Relaxed structures from a DFT study of a regular Hf-O bond near the interface of amorphous HfO2 on amorphous In2O3

They can include metastable forms and reference structures, such as a clean host or a free molecule. Learned potentials proposed many of the starting structures, and made any amorphous part.

A reaction's end (H2Hf40In52O159), relaxed in r2SCAN:
253
Lattice="11 0 0 0 11 0 0 0 26.2338" pbc="T T T"
O 9.518 7.134 0.142
O 10.969 9.444 0.074
O 10.983 4.529 0.192
Hf 5.534 5.432 0.265
O 5.853 9.537 0.283
In 9.839 0.201 0.559
O 1.105 0.714 0.623
In 1.798 5.706 0.551
O 3.891 6.462 0.592
O 7.695 0.875 0.726
O 2.658 3.666 0.984
O 2.951 9.585 1.297
In 5.671 0.373 1.394
In 0.714 2.914 1.447
O 8.651 9.329 1.531
O 3.725 1.275 1.573
In 4.504 8.238 1.555
O 6.54 7.361 1.674
O 9.885 1.952 1.861
In 10.617 8.289 1.907
In 7.909 2.85 2.024
O 5.553 4.633 2.079
O 1.391 7.17 2.101
In 2.113 0.129 2.507
O 6.064 2.029 2.633
In 4.156 3.072 2.657
O 0.899 4.672 2.848
O 8.213 4.705 3.02
O 0.178 10.134 3.1
In 7.47 9.077 3.213
O 5.596 10.107 3.192
O 1.321 1.914 3.315
In 6.457 5.939 3.442
O 4.271 7.383 3.49
In 10.102 5.319 3.652
O 9.878 7.432 3.709
In 2.331 6.402 3.781
In 10.239 1.363 3.897
O 8.212 1.952 4.059
O 3.429 4.465 4.146
In 6.326 0.878 4.548
O 7.069 7.575 4.522
O 2.669 10.512 4.529
O 4.321 1.955 4.628
In 1.509 3.566 4.662
O 10.365 3.374 4.768
In 4.234 8.993 4.884
O 7.911 10.352 4.856
In 0.773 9.56 5.065
O 2.213 8.002 5.279
O 6.38 4.962 5.403
In 8.257 3.543 5.494
O 1.193 5.559 5.52
In 8.876 7.517 5.64
O 10.685 0.446 5.697
O 9.174 5.477 5.682
In 4.765 3.667 5.786
In 3.19 0.839 6.137
O 6.674 2.322 6.201
O 5.091 10.639 6.156
O 1.815 2.53 6.444
O 10.326 8.852 6.466
In 8.956 10.522 6.631
O 4.578 7.874 6.685
In 10.706 4.925 7.02
In 2.587 6.699 6.987
In 5.986 6.287 7.149
O 4.135 5.152 7.2
O 7.535 7.855 7.204
O 9.608 3.077 7.431
In 0.302 1.561 7.531
O 4.199 2.302 7.461
O 1.863 10.863 7.604
In 5.991 1.332 7.879
In 5.711 9.285 7.9
O 1.539 5.003 8.111
O 7.389 10.726 8.063
O 10.053 6.436 8.322
O 10.096 0.071 8.384
In 2.946 3.587 8.523
O 7.256 5.109 8.592
O 1.668 7.672 8.572
In 0.351 9.252 8.582
O 4.694 10.915 9.013
In 8.241 7.137 9.098
O 5.927 7.598 9.138
In 8.686 3.46 9.344
O 1.495 2.137 9.359
In 2.65 0.316 9.599
O 6.613 2.341 9.611
In 0.687 6.042 9.712
O 9.549 8.83 9.7
O 10.446 4.33 9.976
In 8.615 10.775 9.995
O 4.023 4.183 10.164
In 6.02 4.446 10.185
O 1.34 9.954 10.444
O 9.324 1.775 10.635
O 6.682 9.974 10.837
In 5.577 0.774 10.875
In 0.353 2.86 11.092
O 7.917 7.274 11.199
In 5.681 7.972 11.188
O 3.598 1.103 11.337
O 7.828 4.229 11.294
O 3.568 7.413 11.272
O 1.666 4.709 11.536
O 0.462 7.133 11.452
O 5.733 5.861 11.747
In 9.688 8.247 11.817
In 1.994 8.587 11.879
In 3.649 5.398 11.963
O 9.04 10.269 12.07
In 8.282 2.56 12.434
O 6.726 1.168 12.514
O 0.97 1.584 12.75
In 7.679 5.823 12.749
O 10.232 3.665 12.874
In 3.052 2.219 13.032
In 0.231 5.494 12.958
O 4.453 3.693 13.125
O 5.84 8.666 13.202
In 7.209 10.242 13.24
O 0.215 9.035 13.297
In 10.496 10.981 13.343
O 9.506 6.774 13.413
O 3.128 9.068 13.568
O 9.278 1.561 14.028
O 7.219 3.5 14.166
O 1.6 3.945 14.242
O 3.995 6.087 14.177
O 3.672 1.011 14.601
Hf 0.136 2.656 14.614
O 6.729 6.03 14.586
O 0.798 6.448 14.744
Hf 4.539 8.1 14.733
O 8.759 9.3 14.694
Hf 5.406 4.331 14.811
In 2.261 10.436 14.843
O 0.517 0.55 15.148
Hf 10.459 8.034 15.134
O 6.918 0.36 15.158
Hf 2.444 5.52 15.534
Hf 7.953 2.224 15.624
O 9.698 3.651 15.652
O 1.211 8.836 15.738
O 3.612 3.87 15.938
O 6.2 8.442 15.857
O 3.885 9.764 16.093
Hf 4.95 0.639 16.192
O 5.918 2.619 16.256
O 9.258 6.557 16.271
O 3.361 7.196 16.349
Hf 7.175 6.848 16.444
Hf 8.098 10.082 16.503
O 9.15 0.846 16.613
O 0.905 2.459 16.619
O 5.722 5.378 16.72
O 10.06 9.384 16.919
Hf 9.424 4.76 17.292
Hf 0.108 0.778 17.423
O 1.77 5.079 17.386
Hf 2.296 8.54 17.399
O 8.056 3.26 17.478
O 6.275 10.74 17.49
O 3.679 1.2 17.61
Hf 2.595 3.134 17.653
O 7.84 8.377 17.811
O 1.566 10.436 17.868
Hf 6.26 4.014 18.023
O 7.691 5.648 18.243
O 0.695 7.513 18.174
O 4.42 3.451 18.581
O 10.633 4.475 18.796
Hf 9.933 8.639 18.83
O 8.506 10.388 18.864
O 1.521 1.681 18.966
O 10.114 1.571 19.064
O 3.2 9.018 19.23
Hf 6.585 9.724 19.154
Hf 2.948 0.167 19.361
Hf 1.238 5.84 19.397
O 5.83 7.895 19.434
O 2.133 3.894 19.641
O 3.224 6.176 19.656
O 9.162 7.166 19.941
O 4.977 10.812 19.883
Hf 0.264 2.958 20.149
O 6.16 4.553 20.061
Hf 7.196 6.487 20.183
O 10.568 9.897 20.246
Hf 8.927 0.666 20.452
O 7.199 1.85 20.52
Hf 4.068 3.771 20.538
Hf 4.055 7.638 20.552
O 0.625 7.401 20.712
O 3.643 1.748 20.845
O 7.167 10.335 21.084
O 0.332 4.954 21.173
O 2.017 10.721 21.176
O 9.538 2.599 21.302
O 8.363 5.264 21.378
Hf 5.629 0.838 21.512
O 5.513 6.617 21.577
Hf 0.886 9.096 21.708
Hf 7.475 3.527 21.785
Hf 9.969 6.475 21.904
O 7.692 7.809 21.9
O 1.081 2.538 22.032
O 5.42 2.941 22.052
O 3.156 4.727 22.07
O 2.861 8.047 22.12
O 9.294 0.232 22.384
O 10.063 8.559 22.607
O 4.313 10.882 22.714
Hf 2.535 1.044 22.756
Hf 8.116 9.617 22.907
Hf 1.23 4.423 23.148
Hf 10.154 2.063 23.332
O 6.553 4.721 23.307
O 0.62 6.5 23.346
O 0.644 0.549 23.445
O 8.062 2.587 23.416
Hf 6.66 6.742 23.36
O 10.166 4.208 23.512
O 6.764 0.232 23.565
Hf 4.517 4.345 23.606
O 3.337 2.638 23.718
O 8.971 6.579 23.829
H 0.486 10.642 23.76
O 1.178 9.156 23.851
Hf 2.755 7.25 24.03
O 4.693 6.378 24.084
O 6.465 8.704 24.104
Hf 5.071 10.306 24.542
O 0.876 2.859 24.629
O 2.522 5.191 24.557
Hf 10.529 7.965 24.678
O 2.995 0.289 24.822
O 8.841 9.285 24.844
O 3.655 8.829 24.939
O 9.382 1.287 25.063
Hf 7.379 1.803 25.135
H 0.456 3.47 25.292
In 9.194 5.056 25.367
O 4.93 3.825 25.534
O 7 6.442 25.508
O 5.404 1.104 25.563
O 1.432 7.497 25.631
In 3.336 2.175 25.819
Hf 1.948 9.828 25.798
O 7.78 3.632 26.168
Hf 7.596 8.287 26.19

A reaction's end (H2Hf40In52O159), relaxed in r2SCAN:
253
Lattice="11 0 0 0 11 0 0 0 26.2338" pbc="T T T"
H 1.073 1.205 0.084
O 9.476 7.112 0.194
Hf 7.712 8.186 0.16
O 5.903 9.515 0.212
Hf 5.607 5.409 0.313
O 0.004 4.846 0.519
In 1.945 5.803 0.544
O 4.022 6.519 0.543
In 9.761 0.15 0.595
O 0.997 0.35 0.653
O 7.7 0.923 0.746
O 2.868 3.896 1.196
O 2.946 9.593 1.211
In 5.675 0.379 1.359
In 4.531 8.293 1.544
O 3.715 1.313 1.565
In 0.778 3.208 1.59
O 8.714 9.38 1.629
O 9.985 1.986 1.812
O 6.607 7.341 1.756
In 10.714 8.296 1.91
In 7.954 2.831 2.036
O 5.641 4.64 2.126
O 1.512 7.244 2.115
In 2.188 0.111 2.512
O 6.075 2.022 2.636
In 4.191 3.105 2.724
O 0.996 4.804 3.047
O 8.236 4.662 3.128
O 0.244 10.148 3.11
O 5.615 10.093 3.141
O 1.403 1.964 3.273
In 7.497 9.086 3.287
In 6.477 5.942 3.512
O 4.318 7.399 3.484
In 10.117 5.357 3.683
O 9.911 7.465 3.715
In 10.321 1.369 3.849
In 2.378 6.413 3.822
O 8.27 1.905 4.027
O 3.495 4.494 4.258
In 6.346 0.894 4.534
O 2.713 10.52 4.53
O 7.116 7.573 4.581
O 4.356 1.96 4.655
O 10.411 3.362 4.737
In 1.558 3.59 4.747
In 4.258 8.984 4.9
O 7.883 10.36 4.905
In 0.817 9.573 5.083
O 2.249 8.012 5.302
In 8.315 3.533 5.449
O 6.424 4.968 5.453
O 1.245 5.575 5.636
O 10.716 0.456 5.677
O 9.236 5.474 5.713
In 8.925 7.509 5.691
In 4.813 3.672 5.836
In 3.231 0.831 6.152
O 6.727 2.32 6.186
O 5.12 10.631 6.152
O 1.854 2.515 6.483
O 10.356 8.87 6.475
In 8.988 10.547 6.627
O 4.609 7.865 6.694
In 2.623 6.686 7.028
In 10.737 4.93 7.097
In 6.018 6.289 7.178
O 7.569 7.858 7.24
O 4.182 5.144 7.274
O 9.636 3.065 7.414
In 0.322 1.55 7.534
O 4.239 2.296 7.475
O 1.882 10.845 7.584
In 6.03 1.319 7.856
In 5.744 9.275 7.909
O 7.416 10.723 8.066
O 1.581 4.991 8.176
O 10.097 6.49 8.343
O 10.118 0.061 8.383
In 2.973 3.562 8.55
O 7.286 5.109 8.605
O 1.706 7.674 8.603
In 0.342 9.214 8.585
O 4.707 10.905 8.989
In 8.262 7.127 9.127
O 5.93 7.581 9.148
In 8.68 3.439 9.32
O 1.508 2.113 9.364
In 2.654 0.282 9.58
O 6.633 2.339 9.59
O 9.547 8.834 9.72
In 0.724 6.042 9.751
O 10.447 4.322 9.912
In 8.623 10.773 9.989
O 4.04 4.118 10.212
In 6.026 4.45 10.182
O 1.325 9.95 10.439
O 9.329 1.77 10.623
In 5.584 0.764 10.84
O 6.682 9.964 10.825
In 0.344 2.873 11.068
O 7.909 7.271 11.216
In 5.675 7.962 11.193
O 3.604 1.05 11.319
O 7.835 4.235 11.277
O 3.558 7.404 11.27
O 1.648 4.727 11.514
O 0.446 7.142 11.471
O 5.726 5.851 11.752
In 9.671 8.256 11.835
In 1.985 8.587 11.872
In 3.64 5.392 11.962
O 9.022 10.283 12.068
In 8.268 2.562 12.407
O 6.707 1.177 12.491
O 0.972 1.607 12.731
O 10.216 3.676 12.838
In 7.677 5.806 12.758
In 3.061 2.185 12.984
In 0.219 5.502 12.968
O 4.414 3.69 13.126
O 5.814 8.68 13.193
In 7.186 10.251 13.225
In 10.493 0.009 13.308
O 0.192 9.056 13.293
O 9.492 6.777 13.423
O 3.106 9.085 13.554
O 9.262 1.579 14.002
O 7.194 3.53 14.131
O 1.546 4 14.232
O 3.976 6.093 14.165
O 3.647 1.021 14.588
Hf 0.115 2.677 14.593
O 6.71 6.05 14.581
O 0.784 6.491 14.736
Hf 4.511 8.111 14.721
O 8.722 9.299 14.681
Hf 5.375 4.353 14.796
In 2.235 10.45 14.827
O 6.887 0.384 15.134
O 0.495 0.57 15.122
Hf 10.435 8.055 15.126
Hf 2.414 5.539 15.521
Hf 7.926 2.248 15.587
O 9.671 3.677 15.62
O 1.188 8.863 15.723
O 3.571 3.884 15.921
O 6.152 8.452 15.852
O 3.853 9.782 16.08
Hf 4.918 0.651 16.181
O 5.889 2.643 16.228
O 9.238 6.572 16.268
O 3.331 7.212 16.33
Hf 7.145 6.869 16.435
Hf 8.076 10.116 16.473
O 9.123 0.88 16.575
O 0.873 2.473 16.592
O 5.685 5.394 16.699
O 10.055 9.452 16.896
Hf 9.396 4.771 17.271
Hf 0.073 0.781 17.387
O 8.03 3.269 17.445
O 1.711 5.089 17.361
Hf 2.264 8.553 17.381
O 6.241 10.755 17.467
O 3.656 1.212 17.607
Hf 2.553 3.153 17.632
O 7.85 8.407 17.742
O 1.526 10.451 17.858
Hf 6.233 4.021 17.985
O 0.647 7.524 18.131
O 7.65 5.645 18.224
O 4.384 3.491 18.532
O 10.593 4.482 18.788
Hf 9.904 8.656 18.788
O 8.464 10.416 18.803
O 1.487 1.703 18.94
O 10.073 1.581 19.03
Hf 6.56 9.698 19.104
O 3.168 9.066 19.184
O 5.842 7.85 19.327
Hf 2.92 0.184 19.353
Hf 1.193 5.858 19.36
O 3.143 6.285 19.541
O 2.113 3.922 19.627
O 9.07 7.208 19.881
O 4.951 10.73 19.895
Hf 0.232 2.95 20.121
O 6.134 4.49 20.06
Hf 7.153 6.421 20.189
O 10.493 9.918 20.23
Hf 8.916 0.626 20.405
Hf 4.076 3.696 20.499
Hf 4.042 7.682 20.465
O 7.184 1.811 20.565
O 3.685 1.729 20.735
O 0.523 7.427 20.664
O 7.162 10.254 21.041
O 0.274 4.933 21.186
O 1.94 10.774 21.183
O 9.553 2.527 21.322
O 8.426 5.155 21.271
Hf 5.593 0.799 21.514
O 5.5 6.673 21.487
Hf 0.857 9.125 21.707
Hf 7.453 3.502 21.801
Hf 9.891 6.555 21.822
O 1.074 2.508 21.985
O 3.186 4.755 21.973
O 7.807 7.616 21.965
O 2.809 8.071 21.996
O 5.375 2.887 22.113
O 9.284 0.152 22.346
O 10.022 8.55 22.624
O 4.245 10.953 22.732
Hf 2.422 1.032 22.853
Hf 8.03 9.578 22.861
Hf 1.312 4.458 22.992
O 6.485 4.78 23.201
O 0.638 6.454 23.24
Hf 10.179 1.806 23.261
Hf 6.513 6.801 23.364
O 6.77 0.328 23.521
O 8.175 2.762 23.491
Hf 4.467 4.368 23.574
O 6.18 8.83 23.635
O 0.716 0.603 23.718
O 3.071 2.775 23.736
O 1.205 9.03 23.767
O 9.173 6.305 23.86
O 4.584 6.405 23.917
Hf 2.682 7.283 23.919
O 10.76 3.678 24.066
O 2.505 5.209 24.506
Hf 5.02 10.318 24.525
Hf 10.489 7.891 24.64
O 8.613 9.052 24.772
O 3.044 0.319 24.916
O 3.623 8.825 24.864
O 9.328 1.124 25.02
Hf 7.404 1.798 25.093
H 0.747 2.966 25.219
In 9.41 4.895 25.434
O 6.864 6.581 25.448
O 4.965 3.864 25.487
O 5.438 1.157 25.561
O 1.414 7.481 25.589
Hf 1.887 9.78 25.665
In 3.437 2.299 25.87
O 1.278 2.479 25.887
O 7.828 3.663 26.197
O 10.854 9.346 26.193

A reaction's end (H2Hf40In52O159), relaxed in r2SCAN:
253
Lattice="11 0 0 0 11 0 0 0 26.2338" pbc="T T T"
O 10.98 9.476 0.023
O 9.547 7.163 0.139
Hf 7.689 8.19 0.116
O 5.934 9.506 0.136
Hf 5.626 5.466 0.315
O 0.083 4.804 0.388
In 1.972 5.802 0.535
O 4.027 6.567 0.531
In 9.637 0.157 0.597
O 7.647 0.935 0.709
O 2.829 3.841 1.085
O 2.982 9.656 1.246
In 5.675 0.349 1.36
O 3.716 1.276 1.577
In 0.725 3.208 1.571
O 6.583 7.248 1.628
O 8.698 9.356 1.586
In 4.583 8.297 1.655
O 9.942 1.946 1.798
In 10.752 8.318 1.917
In 7.921 2.912 2.051
O 5.642 4.615 2.094
O 1.568 7.262 2.059
In 2.27 0.136 2.65
O 6.069 2.001 2.613
In 4.185 3.11 2.702
O 8.291 4.828 2.883
O 0.987 4.81 2.996
O 5.55 9.937 2.995
O 0.306 10.204 2.99
O 1.373 1.964 3.23
In 7.524 9.171 3.306
In 6.495 5.938 3.496
O 4.355 7.328 3.532
In 10.116 5.385 3.691
In 2.368 6.405 3.817
O 10.071 7.533 3.777
In 10.268 1.415 3.867
O 8.231 2.068 4.044
O 3.483 4.474 4.215
O 7.203 7.585 4.499
In 6.339 0.985 4.582
O 4.347 1.951 4.645
O 2.696 10.499 4.593
O 10.416 3.391 4.733
In 1.558 3.583 4.73
In 4.241 8.949 4.943
O 7.882 10.494 4.855
In 0.755 9.532 5.031
O 2.232 8.002 5.279
O 6.434 4.963 5.428
O 10.698 0.448 5.647
In 8.324 3.542 5.598
O 1.254 5.563 5.617
O 9.227 5.484 5.689
In 8.943 7.519 5.718
In 4.797 3.678 5.834
O 5.121 10.611 6.141
In 3.236 0.815 6.206
O 6.71 2.34 6.252
O 1.853 2.506 6.465
O 10.342 8.898 6.5
In 8.963 10.564 6.642
O 4.581 7.848 6.731
In 2.615 6.697 7.037
In 10.755 4.946 7.072
In 6.006 6.277 7.193
O 7.533 7.864 7.216
O 4.171 5.135 7.269
O 9.637 3.098 7.434
In 0.327 1.556 7.535
O 4.232 2.296 7.489
O 1.867 10.858 7.64
In 6.024 1.337 7.926
In 5.719 9.283 7.925
O 7.4 10.722 8.101
O 1.572 5.005 8.185
O 10.068 6.487 8.314
O 10.101 0.097 8.391
In 2.974 3.578 8.561
O 7.289 5.11 8.618
O 1.689 7.692 8.614
In 0.356 9.267 8.582
O 4.694 10.916 9.032
In 8.247 7.154 9.119
O 5.946 7.59 9.166
O 1.5 2.144 9.381
In 8.692 3.469 9.353
In 2.642 0.312 9.627
O 6.633 2.351 9.655
In 0.69 6.079 9.732
O 9.55 8.845 9.716
O 10.43 4.377 9.992
In 8.618 10.791 9.995
O 4.042 4.134 10.225
In 6.031 4.458 10.2
O 1.296 9.983 10.486
O 9.344 1.791 10.659
In 5.566 0.785 10.888
O 6.66 9.973 10.901
In 0.349 2.887 11.078
O 7.913 7.292 11.226
In 5.669 7.973 11.205
O 7.834 4.25 11.321
O 3.564 7.409 11.282
O 3.585 1.065 11.379
O 0.458 7.143 11.486
O 1.66 4.709 11.561
O 5.726 5.863 11.774
In 9.683 8.266 11.819
In 1.994 8.595 11.859
In 3.643 5.395 11.958
O 9.024 10.285 12.074
In 8.265 2.564 12.427
O 6.702 1.188 12.538
O 0.957 1.608 12.753
In 7.679 5.836 12.756
O 10.219 3.677 12.889
In 3.038 2.223 13.021
In 0.219 5.502 12.958
O 4.431 3.693 13.146
O 5.81 8.653 13.235
In 7.177 10.238 13.204
In 10.516 0.033 13.258
O 0.18 9.063 13.316
O 9.503 6.787 13.434
O 3.097 9.065 13.57
O 9.255 1.564 14.025
O 7.193 3.514 14.177
O 3.975 6.082 14.191
O 1.578 3.954 14.26
O 3.624 1.022 14.616
Hf 0.108 2.669 14.602
O 6.718 6.038 14.593
Hf 4.504 8.093 14.726
O 8.669 9.241 14.696
Hf 5.385 4.341 14.8
O 0.779 6.456 14.754
In 2.217 10.439 14.813
O 0.478 0.557 15.138
Hf 10.424 8.037 15.1
O 6.869 0.365 15.152
Hf 2.416 5.517 15.524
Hf 7.919 2.222 15.602
O 9.672 3.654 15.658
O 1.181 8.842 15.725
O 6.124 8.429 15.901
O 3.58 3.861 15.954
O 3.827 9.768 16.1
Hf 4.906 0.636 16.179
O 5.88 2.617 16.261
O 9.236 6.554 16.295
Hf 7.137 6.847 16.433
O 3.326 7.184 16.361
Hf 8.056 10.088 16.458
O 9.108 0.849 16.595
O 0.873 2.453 16.619
O 5.679 5.375 16.713
O 10.046 9.436 16.874
Hf 9.391 4.754 17.287
Hf 0.062 0.755 17.369
O 1.72 5.06 17.379
Hf 2.266 8.552 17.362
O 8.022 3.252 17.47
O 6.226 10.735 17.474
O 3.649 1.18 17.634
Hf 2.558 3.126 17.628
O 7.845 8.386 17.765
O 1.52 10.443 17.864
Hf 6.216 3.99 17.985
O 0.656 7.501 18.127
O 7.635 5.626 18.233
O 4.383 3.43 18.577
Hf 9.893 8.618 18.735
O 10.594 4.465 18.812
O 8.46 10.397 18.808
O 10.079 1.568 19.037
O 1.484 1.681 18.97
Hf 6.551 9.695 19.097
O 3.114 9.043 19.234
Hf 1.208 5.826 19.341
O 5.814 7.851 19.323
Hf 2.897 0.173 19.352
O 3.175 6.21 19.583
O 2.103 3.891 19.651
O 9.1 7.163 19.863
O 4.937 10.744 19.894
Hf 0.234 2.936 20.129
O 6.125 4.489 20.075
Hf 7.159 6.437 20.151
O 10.524 9.863 20.175
Hf 8.903 0.625 20.373
O 7.163 1.802 20.503
Hf 4.045 3.699 20.522
Hf 4.039 7.655 20.464
O 0.553 7.356 20.649
O 3.6 1.718 20.844
O 7.164 10.261 21.038
O 0.278 4.905 21.221
O 1.89 10.777 21.224
O 9.481 2.584 21.279
O 8.396 5.181 21.282
Hf 5.625 0.781 21.509
O 5.512 6.674 21.49
Hf 0.851 9.07 21.621
Hf 7.408 3.516 21.716
Hf 9.901 6.533 21.802
O 7.813 7.651 21.917
O 1.004 2.469 22.044
O 3.172 4.742 22.015
O 2.808 8.059 22.013
O 5.36 2.86 22.104
O 9.335 0.167 22.308
O 10.036 8.537 22.566
O 4.259 10.902 22.689
Hf 2.527 1.028 22.792
Hf 8.063 9.578 22.841
Hf 1.28 4.434 23.042
Hf 10.033 1.958 23.218
O 6.48 4.753 23.172
O 0.673 6.494 23.257
Hf 6.58 6.765 23.323
O 8.093 2.729 23.42
O 6.749 0.31 23.474
Hf 4.485 4.344 23.599
O 6.257 8.792 23.664
O 1.094 9.252 23.736
H 0.569 10.64 23.716
O 0.639 0.656 23.778
O 3.05 2.747 23.771
O 9.168 6.359 23.822
O 4.629 6.374 23.934
Hf 2.743 7.212 23.885
O 10.634 3.761 23.989
O 2.52 5.192 24.523
Hf 5.077 10.291 24.494
Hf 10.51 7.934 24.621
O 3.044 0.242 24.832
O 3.656 8.779 24.796
O 8.699 9.118 24.765
O 9.267 1.156 24.975
H 0.636 0.644 25.138
Hf 7.355 1.865 25.106
In 9.402 4.96 25.44
O 6.948 6.536 25.393
O 5.407 1.137 25.529
O 5.013 3.857 25.49
O 1.467 7.547 25.523
Hf 2.04 9.663 25.728
In 3.47 2.245 25.884
O 1.318 2.037 26.12
O 7.848 3.664 26.149
O 0.844 0.667 26.195

A reaction's end (H2Hf40In52O159), relaxed in HSE06:
253
Lattice="11 0 0 0 11 0 0 0 26.2338" pbc="T T T"
H 1.078 1.196 0.1
O 9.466 7.1 0.223
Hf 7.708 8.149 0.186
O 5.878 9.506 0.241
Hf 5.577 5.459 0.349
O 0.016 4.823 0.515
In 9.763 0.14 0.61
In 1.929 5.795 0.55
O 3.977 6.536 0.553
O 0.986 0.344 0.658
O 7.712 0.897 0.761
O 2.864 3.894 1.21
O 2.923 9.599 1.224
In 5.677 0.388 1.366
In 4.5 8.302 1.547
O 3.717 1.319 1.582
In 0.784 3.202 1.599
O 6.543 7.253 1.702
O 8.69 9.344 1.664
O 9.99 1.967 1.839
In 10.711 8.283 1.929
In 7.971 2.82 2.039
O 5.627 4.649 2.149
O 1.493 7.216 2.119
In 2.175 0.115 2.517
O 6.088 2.033 2.631
In 4.199 3.118 2.725
O 8.278 4.671 3.071
O 0.988 4.788 3.059
O 0.247 10.13 3.11
O 5.632 10.148 3.154
O 1.391 1.963 3.28
In 7.483 9.166 3.321
In 6.562 5.917 3.492
O 4.264 7.485 3.488
In 10.127 5.344 3.698
In 2.367 6.428 3.828
O 9.996 7.441 3.758
In 10.321 1.403 3.877
O 8.273 1.948 4.05
O 3.484 4.507 4.257
In 6.337 0.936 4.539
O 7.192 7.57 4.506
O 2.682 10.54 4.549
O 4.365 1.996 4.662
In 1.568 3.596 4.747
O 10.422 3.369 4.776
In 4.204 9.011 4.927
O 7.861 10.411 4.934
In 0.79 9.569 5.072
O 2.222 8.018 5.321
In 8.33 3.525 5.501
O 6.425 4.991 5.451
O 1.256 5.571 5.648
O 10.701 0.457 5.681
O 9.233 5.462 5.714
In 8.945 7.496 5.684
In 4.808 3.711 5.83
In 3.228 0.858 6.153
O 6.724 2.341 6.199
O 5.087 10.65 6.151
O 1.841 2.509 6.471
O 10.339 8.883 6.472
In 8.986 10.55 6.639
O 4.61 7.894 6.7
In 2.608 6.694 7.032
In 10.746 4.932 7.089
In 6.008 6.311 7.185
O 7.572 7.835 7.212
O 4.175 5.181 7.26
O 9.646 3.084 7.445
In 0.329 1.551 7.542
O 4.236 2.337 7.467
O 1.888 10.878 7.607
In 6.021 1.349 7.862
In 5.735 9.309 7.904
O 7.408 10.743 8.054
O 1.572 4.991 8.19
O 10.074 6.454 8.349
O 10.119 0.071 8.384
In 2.975 3.582 8.561
O 7.272 5.124 8.625
O 1.665 7.671 8.584
In 0.359 9.249 8.6
O 4.712 10.937 8.981
In 8.26 7.148 9.111
O 5.947 7.631 9.138
In 8.69 3.46 9.347
O 1.516 2.133 9.375
In 2.668 0.311 9.586
O 6.628 2.351 9.593
In 0.697 6.048 9.748
O 9.561 8.846 9.712
O 10.443 4.332 9.958
In 8.626 10.777 9.994
O 4.049 4.156 10.197
In 6.032 4.452 10.191
O 1.373 9.952 10.43
O 9.319 1.778 10.627
In 5.609 0.765 10.835
O 6.697 9.977 10.797
In 0.358 2.892 11.087
O 7.924 7.282 11.197
In 5.681 7.972 11.183
O 3.638 1.068 11.307
O 7.825 4.231 11.301
O 3.571 7.415 11.284
O 1.652 4.749 11.527
O 0.453 7.156 11.463
O 5.733 5.867 11.737
In 9.681 8.262 11.826
In 1.992 8.588 11.866
In 3.646 5.403 11.955
O 9.03 10.278 12.071
In 8.271 2.56 12.42
O 6.731 1.158 12.482
O 0.993 1.622 12.729
In 7.679 5.832 12.736
O 10.226 3.681 12.849
In 3.09 2.161 12.98
In 0.224 5.509 12.971
O 4.391 3.7 13.122
O 5.807 8.705 13.173
In 7.197 10.249 13.234
In 10.493 0.013 13.315
O 0.185 9.068 13.289
O 9.497 6.78 13.4
O 3.091 9.107 13.544
O 9.273 1.578 14.003
O 7.175 3.48 14.14
O 3.982 6.099 14.166
O 1.527 4.026 14.254
O 3.653 1.017 14.591
Hf 0.118 2.683 14.593
O 6.739 6.009 14.566
O 0.786 6.506 14.727
Hf 4.493 8.12 14.709
O 8.716 9.294 14.684
Hf 5.379 4.344 14.792
In 2.238 10.454 14.834
O 6.895 0.377 15.142
O 0.508 0.577 15.112
Hf 10.435 8.056 15.12
Hf 2.414 5.54 15.518
Hf 7.93 2.239 15.598
O 9.664 3.658 15.635
O 1.18 8.879 15.725
O 6.137 8.419 15.825
O 3.577 3.892 15.923
O 3.852 9.785 16.072
Hf 4.923 0.646 16.189
O 5.892 2.631 16.245
O 9.234 6.555 16.265
O 3.314 7.23 16.313
Hf 7.146 6.857 16.422
Hf 8.084 10.109 16.479
O 9.135 0.867 16.581
O 0.88 2.474 16.593
O 5.696 5.381 16.681
O 10.042 9.416 16.9
Hf 9.389 4.761 17.277
Hf 0.082 0.793 17.395
O 1.722 5.09 17.363
Hf 2.252 8.558 17.382
O 8.024 3.263 17.453
O 6.244 10.739 17.465
O 3.657 1.205 17.611
Hf 2.558 3.159 17.634
O 7.828 8.401 17.735
O 1.516 10.452 17.873
Hf 6.228 4.016 17.982
O 0.645 7.523 18.138
O 7.64 5.639 18.222
O 4.384 3.486 18.544
O 10.597 4.476 18.785
Hf 9.897 8.645 18.8
O 8.466 10.398 18.811
O 1.496 1.709 18.938
O 10.086 1.566 19.043
Hf 6.561 9.689 19.107
O 3.178 9.073 19.171
O 5.841 7.849 19.348
Hf 2.923 0.184 19.36
Hf 1.191 5.854 19.361
O 3.127 6.306 19.545
O 2.117 3.925 19.629
O 9.042 7.213 19.893
O 4.958 10.721 19.908
Hf 0.238 2.947 20.128
O 6.134 4.477 20.063
Hf 7.143 6.409 20.203
O 10.485 9.908 20.243
Hf 8.926 0.607 20.419
Hf 4.08 3.679 20.511
Hf 4.032 7.694 20.468
O 7.194 1.798 20.595
O 3.69 1.714 20.746
O 0.493 7.423 20.662
O 7.169 10.241 21.047
O 0.271 4.923 21.186
O 1.939 10.761 21.189
O 9.571 2.496 21.333
O 8.422 5.143 21.274
Hf 5.604 0.784 21.527
O 5.483 6.672 21.484
Hf 0.845 9.117 21.719
Hf 7.444 3.495 21.818
Hf 9.885 6.546 21.834
O 1.091 2.507 21.986
O 3.19 4.73 21.982
O 7.801 7.586 21.999
O 2.79 8.074 21.995
O 5.376 2.874 22.119
O 9.28 0.131 22.359
O 10.012 8.53 22.641
O 4.249 10.956 22.748
Hf 2.431 1.029 22.853
Hf 8.021 9.563 22.878
Hf 1.314 4.449 22.99
O 6.468 4.782 23.193
O 0.662 6.453 23.219
Hf 10.182 1.787 23.27
Hf 6.464 6.805 23.369
O 6.768 0.311 23.535
O 8.177 2.745 23.499
Hf 4.457 4.357 23.599
O 6.16 8.832 23.631
O 0.725 0.593 23.707
O 3.083 2.761 23.758
O 1.184 9.019 23.782
O 9.234 6.267 23.89
O 4.552 6.401 23.916
Hf 2.652 7.277 23.921
O 10.777 3.649 24.073
O 2.494 5.199 24.504
Hf 5.008 10.313 24.542
Hf 10.477 7.875 24.657
O 8.591 9.009 24.784
O 3.046 0.314 24.933
O 3.6 8.825 24.868
O 9.335 1.092 25.027
Hf 7.422 1.776 25.107
H 0.772 2.95 25.234
In 9.433 4.852 25.435
O 6.85 6.568 25.431
O 4.964 3.889 25.515
O 5.447 1.153 25.577
O 1.395 7.469 25.594
Hf 1.877 9.775 25.671
In 3.446 2.298 25.886
O 1.292 2.468 25.907
O 7.886 3.611 26.2
O 10.838 9.336 26.221
